Relaxed structures from a DFT study of Fe on Si's site in SiC (P63mc)

They can include metastable forms and reference structures, such as a clean host or a free molecule. Learned potentials proposed many of the starting structures, and made any amorphous part.

A periodic cell (C200FeSi199, net moment 4 μB), relaxed in DD-r2SCAN (15.1% exact exchange):
400
Lattice="15.3472 0 0 -7.6736 13.2911 0 0 0 20.0951" pbc="T T T"
Si 9.21 0 -0.001
Si 12.277 -0.001 -0.001
Si 15.345 0 -0.001
Si -1.536 2.659 -0.001
Si 10.744 2.659 -0.001
Si -3.07 5.318 -0.001
Si -4.604 7.977 -0.002
Si -1.536 7.977 -0.002
Si 4.604 7.969 -0.001
Si -6.14 10.634 -0.002
Si -3.07 10.636 -0.001
Si 0 10.634 -0.002
Si 3.069 10.63 -0.001
Si 6.138 10.63 -0.001
C 4.604 2.577 1.837
C 2.98 5.333 1.843
C 6.227 5.333 1.843
C 3.068 0.002 1.882
C 6.139 0.002 1.882
C 1.523 2.659 1.883
C 7.685 2.659 1.883
C 10.746 2.657 1.884
C 13.808 2.657 1.884
C -3.07 5.318 1.883
C -0.022 5.317 1.883
C 9.229 5.317 1.883
C -4.602 7.978 1.883
C -1.537 7.978 1.883
C 1.528 7.976 1.882
C 4.604 7.965 1.885
C 7.68 7.977 1.882
C -6.138 10.635 1.883
C -3.07 10.638 1.884
C -0.002 10.635 1.883
C 3.07 10.63 1.884
C 6.138 10.629 1.884
C 1.537 13.29 1.884
C 4.604 13.289 1.884
C 7.67 13.29 1.884
Si -0.008 1.77 2.513
Si 3.042 1.777 2.527
Si 6.165 1.777 2.527
Si 9.216 1.771 2.513
Si 12.277 1.769 2.513
Si -1.543 4.43 2.513
Si 1.513 4.434 2.514
Fe 4.604 4.439 2.513
Si 7.695 4.434 2.514
Si 10.751 4.43 2.513
Si -3.07 7.09 2.512
Si -0.006 7.087 2.512
Si 3.066 7.082 2.516
Si 6.142 7.082 2.516
Si 9.213 7.087 2.512
Si -4.603 9.749 2.513
Si -1.536 9.748 2.513
Si 1.535 9.747 2.514
Si 4.604 9.74 2.513
Si 7.673 9.747 2.514
Si -6.145 12.406 2.515
Si -3.07 12.409 2.516
Si 0.005 12.406 2.515
Si 3.071 12.402 2.513
Si 6.136 12.402 2.513
C -0.002 1.771 4.403
C 3.067 1.774 4.408
C 6.14 1.774 4.408
C 9.21 1.771 4.403
C 12.277 1.77 4.403
C -1.538 4.43 4.404
C 1.528 4.43 4.405
C 7.68 4.43 4.405
C 10.745 4.43 4.404
C -3.07 7.089 4.402
C -0.002 7.088 4.403
C 3.067 7.084 4.405
C 6.141 7.084 4.405
C 9.21 7.088 4.403
C -4.604 9.748 4.403
C -1.536 9.748 4.403
C 1.534 9.746 4.403
C 4.604 9.743 4.403
C 7.674 9.746 4.403
C -6.14 12.405 4.404
C -3.07 12.407 4.404
C 0 12.405 4.404
C 3.069 12.403 4.403
C 6.138 12.403 4.403
C 4.604 4.429 4.491
Si 3.068 0 5.027
Si 6.139 0 5.027
Si 9.21 -0.001 5.025
Si 15.345 -0.001 5.025
Si 1.53 2.661 5.027
Si 4.604 2.661 5.04
Si 7.677 2.661 5.027
Si 10.744 2.658 5.025
Si 13.811 2.658 5.025
Si -3.07 5.317 5.025
Si -0.003 5.317 5.026
Si 3.066 5.311 5.034
Si 6.142 5.311 5.034
Si 9.211 5.317 5.026
Si -4.604 7.975 5.024
Si -1.536 7.975 5.024
Si 1.534 7.972 5.024
Si 4.604 7.969 5.024
Si 7.674 7.972 5.024
Si -6.139 10.632 5.024
Si -3.07 10.634 5.024
Si 0 10.632 5.024
Si 3.07 10.63 5.024
Si 6.138 10.63 5.024
Si 4.604 13.289 5.024
C -0.001 -0.001 6.908
C 3.069 -0.001 6.91
C 6.139 -0.001 6.91
C 9.208 -0.001 6.908
C 12.277 -0.001 6.908
C 4.604 2.649 6.923
C -1.536 2.658 6.909
C 1.533 2.658 6.91
C 7.674 2.658 6.91
C 10.743 2.658 6.909
C -3.07 5.317 6.909
C -0.003 5.317 6.91
C 3.061 5.319 6.921
C 6.147 5.319 6.921
C 9.21 5.317 6.91
C -4.604 7.975 6.908
C -1.536 7.975 6.908
C 1.533 7.974 6.909
C 4.604 7.973 6.908
C 7.675 7.975 6.909
C -6.139 10.633 6.908
C -3.07 10.633 6.908
C 0 10.633 6.908
C 3.069 10.632 6.908
C 6.138 10.632 6.908
Si 1.534 0.886 7.538
Si 4.604 0.882 7.544
Si 7.674 0.886 7.538
Si 10.743 0.886 7.537
Si 13.812 0.886 7.537
Si -0.001 3.545 7.538
Si 3.069 3.544 7.541
Si 6.139 3.544 7.541
Si 9.209 3.545 7.538
Si 12.277 3.545 7.537
Si -1.536 6.203 7.537
Si 1.531 6.204 7.542
Si 4.604 6.2 7.539
Si 7.677 6.204 7.542
Si 10.744 6.203 7.537
Si -3.07 8.861 7.536
Si 0 8.861 7.536
Si 3.069 8.859 7.536
Si 6.139 8.859 7.536
Si 9.208 8.861 7.537
Si -4.605 11.518 7.537
Si -1.534 11.518 7.537
Si 1.535 11.518 7.536
Si 4.604 11.518 7.536
Si 7.673 11.518 7.536
C 1.534 0.886 9.427
C 4.604 0.883 9.432
C 7.673 0.886 9.427
C 10.743 0.886 9.427
C 13.812 0.886 9.427
C -0.001 3.545 9.428
C 3.068 3.544 9.43
C 6.139 3.544 9.43
C 9.208 3.545 9.428
C 12.277 3.545 9.427
C -1.536 6.203 9.427
C 1.532 6.204 9.431
C 4.604 6.202 9.429
C 7.676 6.204 9.431
C 10.743 6.203 9.427
C -3.07 8.861 9.426
C -0.001 8.861 9.427
C 3.069 8.86 9.427
C 6.139 8.86 9.427
C 9.208 8.861 9.427
C -4.605 11.519 9.427
C -1.535 11.519 9.427
C 1.535 11.519 9.426
C 4.604 11.519 9.426
C 7.673 11.519 9.426
Si -0.001 0 10.047
Si 3.069 -0.001 10.049
Si 6.139 -0.001 10.049
Si 9.208 0 10.047
Si 12.277 0 10.047
Si -1.535 2.658 10.047
Si 1.534 2.658 10.048
Si 4.604 2.657 10.049
Si 7.674 2.658 10.048
Si 10.743 2.658 10.047
Si -3.07 5.317 10.047
Si -0.002 5.317 10.049
Si 3.068 5.317 10.048
Si 6.139 5.317 10.048
Si 9.209 5.317 10.049
Si -4.604 7.975 10.047
Si -1.535 7.975 10.047
Si 1.534 7.975 10.048
Si 4.604 7.974 10.047
Si 7.674 7.975 10.048
Si -6.139 10.633 10.047
Si -3.07 10.633 10.047
Si 0 10.633 10.047
Si 3.069 10.632 10.047
Si 6.138 10.632 10.047
C -0.001 0 11.931
C 3.068 0 11.932
C 6.139 0 11.932
C 9.208 0 11.931
C 12.277 0 11.931
C -1.536 2.658 11.931
C 1.534 2.658 11.932
C 4.604 2.658 11.932
C 7.674 2.658 11.932
C 10.743 2.658 11.931
C -3.07 5.317 11.931
C -0.001 5.317 11.932
C 3.069 5.317 11.932
C 6.139 5.317 11.932
C 9.209 5.317 11.932
C -4.604 7.975 11.931
C -1.535 7.975 11.931
C 1.534 7.976 11.932
C 4.604 7.975 11.931
C 7.673 7.976 11.932
C -6.139 10.633 11.931
C -3.07 10.633 11.931
C 0 10.633 11.931
C 3.069 10.633 11.931
C 6.138 10.633 11.931
Si -0.001 1.772 12.559
Si 3.069 1.772 12.559
Si 6.139 1.772 12.559
Si 9.209 1.772 12.559
Si 12.277 1.772 12.559
Si -1.536 4.43 12.559
Si 1.534 4.431 12.559
Si 4.604 4.431 12.559
Si 7.674 4.431 12.559
Si 10.743 4.43 12.559
Si -3.07 7.089 12.559
Si -0.001 7.089 12.559
Si 3.069 7.089 12.559
Si 6.139 7.089 12.559
Si 9.208 7.089 12.559
Si -4.605 9.747 12.559
Si -1.535 9.747 12.559
Si 1.534 9.748 12.559
Si 4.604 9.747 12.559
Si 7.673 9.748 12.559
Si -6.14 12.405 12.56
Si -3.07 12.405 12.559
Si 0 12.405 12.559
Si 3.069 12.405 12.559
Si 6.138 12.405 12.559
C -0.001 1.772 14.449
C 3.069 1.773 14.449
C 6.139 1.773 14.449
C 9.209 1.772 14.449
C 12.277 1.772 14.45
C -1.536 4.43 14.448
C 1.534 4.431 14.448
C 4.604 4.431 14.448
C 7.674 4.431 14.449
C 10.744 4.43 14.448
C -3.07 7.089 14.449
C -0.001 7.089 14.449
C 3.069 7.09 14.448
C 6.139 7.09 14.449
C 9.208 7.089 14.449
C -4.605 9.748 14.45
C -1.535 9.748 14.45
C 1.534 9.748 14.449
C 4.604 9.747 14.45
C 7.673 9.748 14.449
C -6.14 12.406 14.449
C -3.07 12.406 14.449
C 0 12.406 14.449
C 3.069 12.405 14.45
C 6.138 12.405 14.45
Si -0.001 0 15.07
Si 3.068 0.001 15.068
Si 6.139 0.001 15.068
Si 9.209 0 15.07
Si 12.277 0 15.071
Si -1.536 2.658 15.07
Si 1.533 2.659 15.068
Si 4.604 2.659 15.067
Si 7.675 2.659 15.068
Si 10.743 2.658 15.07
Si -3.07 5.317 15.07
Si -0.002 5.317 15.068
Si 3.069 5.318 15.068
Si 6.139 5.318 15.068
Si 9.209 5.317 15.068
Si -4.604 7.975 15.07
Si -1.535 7.975 15.07
Si 1.534 7.976 15.068
Si 4.604 7.975 15.07
Si 7.673 7.976 15.068
Si -6.139 10.634 15.07
Si -3.07 10.634 15.07
Si 0 10.634 15.07
Si 3.069 10.633 15.07
Si 6.138 10.633 15.07
C -0.001 0 16.955
C 3.068 0.001 16.952
C 6.14 0.001 16.952
C 9.209 0 16.955
C 12.277 0 16.955
C -1.536 2.658 16.954
C 1.532 2.658 16.951
C 4.604 2.66 16.951
C 7.675 2.658 16.951
C 10.743 2.658 16.954
C -3.07 5.317 16.953
C -0.003 5.317 16.95
C 3.067 5.318 16.951
C 6.14 5.318 16.951
C 9.211 5.317 16.95
C -4.604 7.976 16.954
C -1.536 7.976 16.954
C 1.534 7.978 16.951
C 4.604 7.975 16.953
C 7.674 7.978 16.951
C -6.139 10.634 16.954
C -3.07 10.635 16.954
C -0.001 10.634 16.954
C 3.069 10.633 16.955
C 6.138 10.633 16.955
Si 1.533 0.887 17.581
Si 4.604 0.886 17.573
Si 7.675 0.887 17.581
Si 10.743 0.887 17.583
Si 13.811 0.887 17.583
Si -0.002 3.546 17.581
Si 3.065 3.546 17.575
Si 6.142 3.546 17.575
Si 9.209 3.546 17.581
Si 12.277 3.545 17.583
Si -1.536 6.204 17.581
Si 1.529 6.205 17.575
Si 4.604 6.203 17.581
Si 7.678 6.205 17.575
Si 10.744 6.204 17.581
Si -3.07 8.862 17.582
Si -0.001 8.862 17.582
Si 3.069 8.86 17.582
Si 6.138 8.86 17.582
Si 9.208 8.862 17.582
Si -4.605 11.52 17.582
Si -1.535 11.52 17.582
Si 1.535 11.519 17.583
Si 4.604 11.519 17.583
Si 7.673 11.519 17.583
C 1.533 0.887 19.473
C 4.604 0.883 19.464
C 7.675 0.887 19.473
C 10.743 0.886 19.474
C 13.811 0.886 19.474
C -0.002 3.546 19.472
C 3.063 3.545 19.463
C 6.144 3.545 19.463
C 9.21 3.546 19.472
C 12.277 3.546 19.473
C -1.537 6.205 19.471
C 1.524 6.207 19.457
C 4.604 6.199 19.471
C 7.683 6.207 19.457
C 10.745 6.205 19.471
C -3.07 8.864 19.473
C -0.002 8.863 19.472
C 3.069 8.859 19.473
C 6.138 8.859 19.473
C 9.209 8.863 19.472
C -4.605 11.522 19.473
C -1.535 11.522 19.473
C 1.535 11.519 19.474
C 4.604 11.518 19.474
C 7.672 11.519 19.474
Si 3.067 0.003 20.091
Si 6.14 0.003 20.091
Si 1.531 2.659 20.092
Si 4.604 2.667 20.057
Si 7.676 2.659 20.092
Si -0.004 5.319 20.093
Si 3.059 5.319 20.083
Si 6.149 5.319 20.083
Si 9.212 5.319 20.093
Si 1.532 7.973 20.091
Si 7.675 7.973 20.091

A periodic cell (C200FeSi199, charge -1, net moment 5 μB), relaxed in DD-r2SCAN (15.1% exact exchange):
400
Lattice="15.3472 0 0 -7.6736 13.2911 0 0 0 20.0951" pbc="T T T"
Si -0.001 0.001 0.001
Si 3.069 -0.001 -0.001
Si 6.138 0.001 -0.001
Si 9.208 0.001 -0.001
Si 12.278 -0.001 -0.001
Si -1.535 2.659 0.002
Si 1.534 2.659 0.002
Si 4.604 2.659 -0.001
Si 7.673 2.659 0
Si 10.742 2.659 -0.001
Si -3.07 5.317 0.001
Si 0 5.316 0.002
Si 3.069 5.317 0.001
Si 6.138 5.317 0.001
Si 9.208 5.317 0.001
Si -4.605 7.975 0.001
Si -1.536 7.975 -0.001
Si 1.535 7.975 -0.001
Si 4.604 7.975 0.001
Si 7.673 7.975 0.001
Si -6.14 10.633 0.001
Si -3.071 10.633 0
Si 0 10.633 -0.001
Si 3.069 10.633 0
Si 6.138 10.633 0.001
C -0.001 0 1.883
C 6.139 0 1.882
C 9.208 0 1.882
C 1.535 2.658 1.882
C 4.606 2.659 1.879
C 7.673 2.659 1.882
C 10.74 2.659 1.879
C 13.811 2.658 1.882
C -3.07 5.317 1.883
C 0 5.318 1.882
C 3.069 5.317 1.883
C 6.138 5.317 1.883
C 9.208 5.317 1.883
C -4.605 7.975 1.883
C -1.537 7.977 1.879
C 1.536 7.977 1.879
C 4.604 7.975 1.883
C 7.673 7.975 1.884
C -6.14 10.633 1.883
C -3.07 10.633 1.882
C -0.001 10.634 1.882
C 3.069 10.633 1.882
C 6.138 10.633 1.883
C -4.604 13.289 1.879
C 4.603 13.289 1.879
Si -0.001 1.773 2.518
Si 3.072 1.77 2.508
Si 6.138 1.773 2.512
Si 9.208 1.773 2.512
Si 12.274 1.77 2.508
Si -1.535 4.43 2.518
Si 1.534 4.43 2.518
Si 4.603 4.43 2.514
Si 7.673 4.431 2.514
Si 10.743 4.43 2.514
Si -3.069 7.088 2.514
Si 0 7.093 2.508
Si 3.068 7.088 2.514
Si 6.138 7.089 2.514
Si 9.208 7.089 2.514
Si -4.605 9.747 2.514
Si -1.536 9.747 2.512
Si 1.534 9.747 2.512
Si 4.604 9.747 2.514
Si 7.673 9.748 2.514
Si -6.139 12.407 2.514
Si -3.07 12.405 2.512
Si -0.001 12.405 2.512
Si 3.069 12.405 2.512
Si 6.138 12.407 2.514
C -0.001 1.773 4.401
C 3.079 1.767 4.385
C 6.14 1.772 4.4
C 9.205 1.772 4.4
C 12.267 1.767 4.385
C -1.535 4.431 4.401
C 1.534 4.431 4.401
C 4.604 4.43 4.402
C 7.673 4.431 4.402
C 10.742 4.43 4.402
C -3.07 7.089 4.402
C -0.001 7.101 4.385
C 3.069 7.089 4.402
C 6.138 7.089 4.403
C 9.208 7.089 4.403
C -4.605 9.747 4.402
C -1.536 9.75 4.4
C 1.535 9.749 4.4
C 4.604 9.747 4.402
C 7.673 9.747 4.403
C -6.139 12.406 4.402
C -3.068 12.404 4.4
C -0.001 12.405 4.4
C 3.067 12.404 4.4
C 6.138 12.406 4.402
Si -0.001 0.006 5.028
Si 3.071 0.002 5.024
Si 6.138 0 5.023
Si 9.208 0 5.023
Si 12.275 0.002 5.024
Si 1.544 2.653 5.03
Si 4.604 2.656 5.024
Si 7.673 2.658 5.024
Si 10.742 2.656 5.024
Si 13.802 2.653 5.03
Si -3.066 5.314 5.028
Si -0.001 5.328 5.03
Si 3.064 5.314 5.028
Si 6.137 5.316 5.025
Si 9.209 5.316 5.025
Si -4.603 7.975 5.025
Si -1.533 7.977 5.024
Si 1.532 7.977 5.024
Si 4.602 7.975 5.025
Si 7.673 7.975 5.024
Si -6.139 10.635 5.025
Si -3.069 10.634 5.024
Si -0.001 10.634 5.023
Si 3.068 10.634 5.024
Si 6.138 10.635 5.025
C -0.001 0 6.909
C 6.14 -0.001 6.906
C 9.206 -0.001 6.906
C 1.632 2.602 6.869
C 13.714 2.602 6.869
C 4.623 2.659 6.908
C 7.673 2.659 6.907
C 10.723 2.659 6.907
C -3.071 5.317 6.909
C 3.07 5.317 6.909
C 6.139 5.318 6.908
C 9.206 5.318 6.908
C -0.001 5.43 6.869
C -4.606 7.976 6.908
C -1.545 7.992 6.908
C 1.544 7.992 6.908
C 4.605 7.976 6.908
C 7.673 7.975 6.908
C -6.14 10.632 6.908
C -3.07 10.633 6.907
C -0.001 10.636 6.906
C 3.069 10.633 6.907
C 6.138 10.632 6.908
C -4.595 13.275 6.908
C 4.594 13.274 6.908
Si 1.544 0.89 7.53
Si 4.604 0.886 7.533
Si 7.673 0.887 7.534
Si 10.742 0.886 7.533
Si 13.802 0.89 7.53
Fe -0.001 3.545 7.537
Si 3.071 3.534 7.53
Si 6.142 3.543 7.535
Si 9.204 3.543 7.535
Si 12.275 3.534 7.53
Si -1.527 6.21 7.53
Si 1.526 6.21 7.53
Si 4.6 6.201 7.535
Si 7.673 6.203 7.536
Si 10.746 6.201 7.535
Si -3.071 8.865 7.535
Si -0.001 8.862 7.533
Si 3.07 8.865 7.535
Si 6.138 8.861 7.536
Si 9.208 8.861 7.536
Si -4.602 11.517 7.535
Si -1.535 11.519 7.534
Si 1.534 11.519 7.534
Si 4.601 11.517 7.535
Si 7.673 11.524 7.535
C 1.537 0.886 9.427
C 4.604 0.886 9.426
C 7.673 0.886 9.426
C 10.742 0.886 9.426
C 13.809 0.886 9.427
C 3.07 3.543 9.427
C 6.139 3.545 9.427
C 9.207 3.545 9.427
C 12.276 3.543 9.427
C -1.534 6.205 9.427
C 1.533 6.205 9.427
C 4.604 6.203 9.427
C 7.673 6.203 9.427
C 10.742 6.203 9.427
C -3.071 8.862 9.427
C -0.001 8.862 9.426
C 3.069 8.862 9.427
C 6.138 8.861 9.427
C 9.208 8.861 9.427
C -4.604 11.518 9.427
C -1.535 11.519 9.426
C 1.534 11.519 9.426
C 4.603 11.518 9.427
C 7.673 11.519 9.427
C -0.001 3.545 9.541
Si -0.001 0.006 10.041
Si 3.066 0.003 10.045
Si 6.137 0.001 10.045
Si 9.209 0.001 10.045
Si 12.28 0.003 10.045
Si 4.6 2.66 10.045
Si 7.673 2.659 10.046
Si 10.746 2.66 10.045
Si -3.065 5.314 10.041
Si 3.064 5.314 10.041
Si 6.137 5.317 10.045
Si 9.209 5.317 10.045
Si -4.604 7.974 10.045
Si -1.535 7.972 10.045
Si 1.533 7.972 10.045
Si 4.603 7.974 10.045
Si 7.673 7.975 10.046
Si -6.14 10.635 10.045
Si -3.071 10.633 10.046
Si -0.001 10.632 10.045
Si 3.069 10.633 10.046
Si 6.139 10.635 10.045
Si -1.528 2.663 10.056
Si 1.527 2.663 10.056
Si -0.001 5.309 10.056
C -0.001 0.001 11.932
C 3.071 0 11.933
C 6.139 0 11.932
C 9.207 0 11.932
C 12.275 0 11.933
C 1.544 2.653 11.949
C 4.605 2.657 11.933
C 7.673 2.658 11.932
C 10.741 2.657 11.933
C 13.802 2.653 11.949
C -3.069 5.316 11.932
C -0.001 5.329 11.949
C 3.068 5.317 11.932
C 6.138 5.317 11.932
C 9.208 5.317 11.932
C -4.605 7.975 11.932
C -1.535 7.977 11.933
C 1.534 7.977 11.933
C 4.603 7.975 11.932
C 7.673 7.975 11.932
C -6.139 10.634 11.932
C -3.07 10.634 11.932
C -0.001 10.634 11.932
C 3.068 10.634 11.932
C 6.138 10.633 11.932
Si 0 1.775 12.561
Si 3.071 1.771 12.566
Si 6.138 1.773 12.559
Si 9.208 1.773 12.559
Si 12.275 1.771 12.566
Si -1.533 4.43 12.561
Si 1.532 4.43 12.561
Si 4.602 4.43 12.558
Si 7.673 4.431 12.558
Si 10.744 4.43 12.558
Si -3.068 7.088 12.558
Si 0 7.092 12.566
Si 3.067 7.088 12.558
Si 6.138 7.089 12.558
Si 9.208 7.089 12.558
Si -4.605 9.747 12.558
Si -1.535 9.747 12.559
Si 1.534 9.747 12.559
Si 4.603 9.747 12.558
Si 7.673 9.748 12.558
Si -6.14 12.407 12.558
Si -3.07 12.405 12.559
Si -0.001 12.405 12.558
Si 3.069 12.405 12.559
Si 6.139 12.407 12.558
C 7.673 4.431 14.45
C 6.138 7.089 14.45
C 9.208 7.089 14.45
C -4.605 9.747 14.45
C 4.604 9.747 14.45
C 7.673 9.747 14.45
C -0.001 12.405 14.45
C 0 1.772 14.454
C 3.073 1.771 14.457
C 6.139 1.772 14.451
C 9.207 1.772 14.451
C 12.274 1.77 14.457
C -1.536 4.431 14.454
C 1.535 4.431 14.454
C 4.604 4.43 14.451
C 10.742 4.43 14.451
C -3.07 7.089 14.451
C 0 7.093 14.457
C 3.069 7.089 14.451
C -1.535 9.748 14.451
C 1.534 9.748 14.451
C -6.139 12.406 14.451
C -3.069 12.405 14.451
C 3.068 12.405 14.451
C 6.138 12.406 14.451
Si -0.001 0.001 15.071
Si 3.07 0 15.072
Si 6.139 0 15.07
Si 9.208 0 15.07
Si 12.276 0 15.072
Si -1.536 2.658 15.071
Si 1.535 2.658 15.071
Si 4.604 2.658 15.072
Si 7.673 2.658 15.07
Si 10.742 2.658 15.072
Si -3.07 5.317 15.071
Si -0.001 5.318 15.071
Si 3.069 5.317 15.071
Si 6.138 5.317 15.07
Si 9.208 5.317 15.07
Si -4.604 7.975 15.07
Si -1.535 7.976 15.072
Si 1.534 7.976 15.072
Si 4.603 7.975 15.07
Si 7.673 7.975 15.07
Si -6.139 10.634 15.07
Si -3.07 10.633 15.07
Si 0 10.633 15.07
Si 3.069 10.633 15.07
Si 6.138 10.634 15.07
C -0.001 0 16.956
C 3.069 -0.001 16.956
C 6.139 0 16.955
C 9.208 0 16.955
C 12.277 -0.001 16.956
C -1.536 2.658 16.956
C 1.535 2.658 16.956
C 4.605 2.659 16.956
C 7.673 2.659 16.954
C 10.742 2.659 16.956
C -3.071 5.317 16.956
C 0 5.317 16.956
C 3.07 5.317 16.956
C 6.139 5.317 16.955
C 9.208 5.317 16.955
C -4.605 7.975 16.954
C -1.536 7.976 16.956
C 1.535 7.976 16.956
C 4.604 7.975 16.955
C 7.673 7.975 16.955
C -6.14 10.633 16.955
C -3.07 10.633 16.954
C 0 10.633 16.955
C 3.069 10.633 16.954
C 6.139 10.633 16.955
Si 1.534 0.887 17.584
Si 4.604 0.886 17.584
Si 7.673 0.887 17.583
Si 10.743 0.886 17.583
Si 13.812 0.886 17.584
Si -0.001 3.545 17.584
Si 3.069 3.545 17.584
Si 6.139 3.545 17.583
Si 9.207 3.545 17.583
Si 12.277 3.545 17.584
Si -1.535 6.203 17.584
Si 1.534 6.203 17.584
Si 4.604 6.203 17.584
Si 7.673 6.203 17.583
Si 10.742 6.203 17.584
Si -3.071 8.861 17.583
Si 0 8.861 17.583
Si 3.07 8.861 17.583
Si 6.138 8.861 17.583
Si 9.208 8.861 17.583
Si -4.605 11.519 17.583
Si -1.535 11.519 17.583
Si 1.534 11.519 17.583
Si 4.604 11.519 17.583
Si 7.673 11.519 17.584
C 1.534 0.886 19.473
C 4.604 0.886 19.472
C 7.673 0.887 19.473
C 10.742 0.886 19.472
C 13.812 0.886 19.473
C -0.001 3.545 19.473
C 3.069 3.545 19.473
C 6.139 3.545 19.472
C 9.207 3.545 19.472
C 12.277 3.545 19.473
C -1.536 6.203 19.473
C 1.535 6.203 19.473
C 4.604 6.203 19.473
C 7.673 6.203 19.473
C 10.742 6.203 19.473
C -3.071 8.861 19.472
C 0 8.861 19.472
C 3.07 8.861 19.472
C 6.139 8.861 19.473
C 9.207 8.861 19.473
C -4.605 11.518 19.472
C -1.535 11.519 19.473
C 1.534 11.519 19.473
C 4.604 11.518 19.472
C 7.673 11.519 19.474
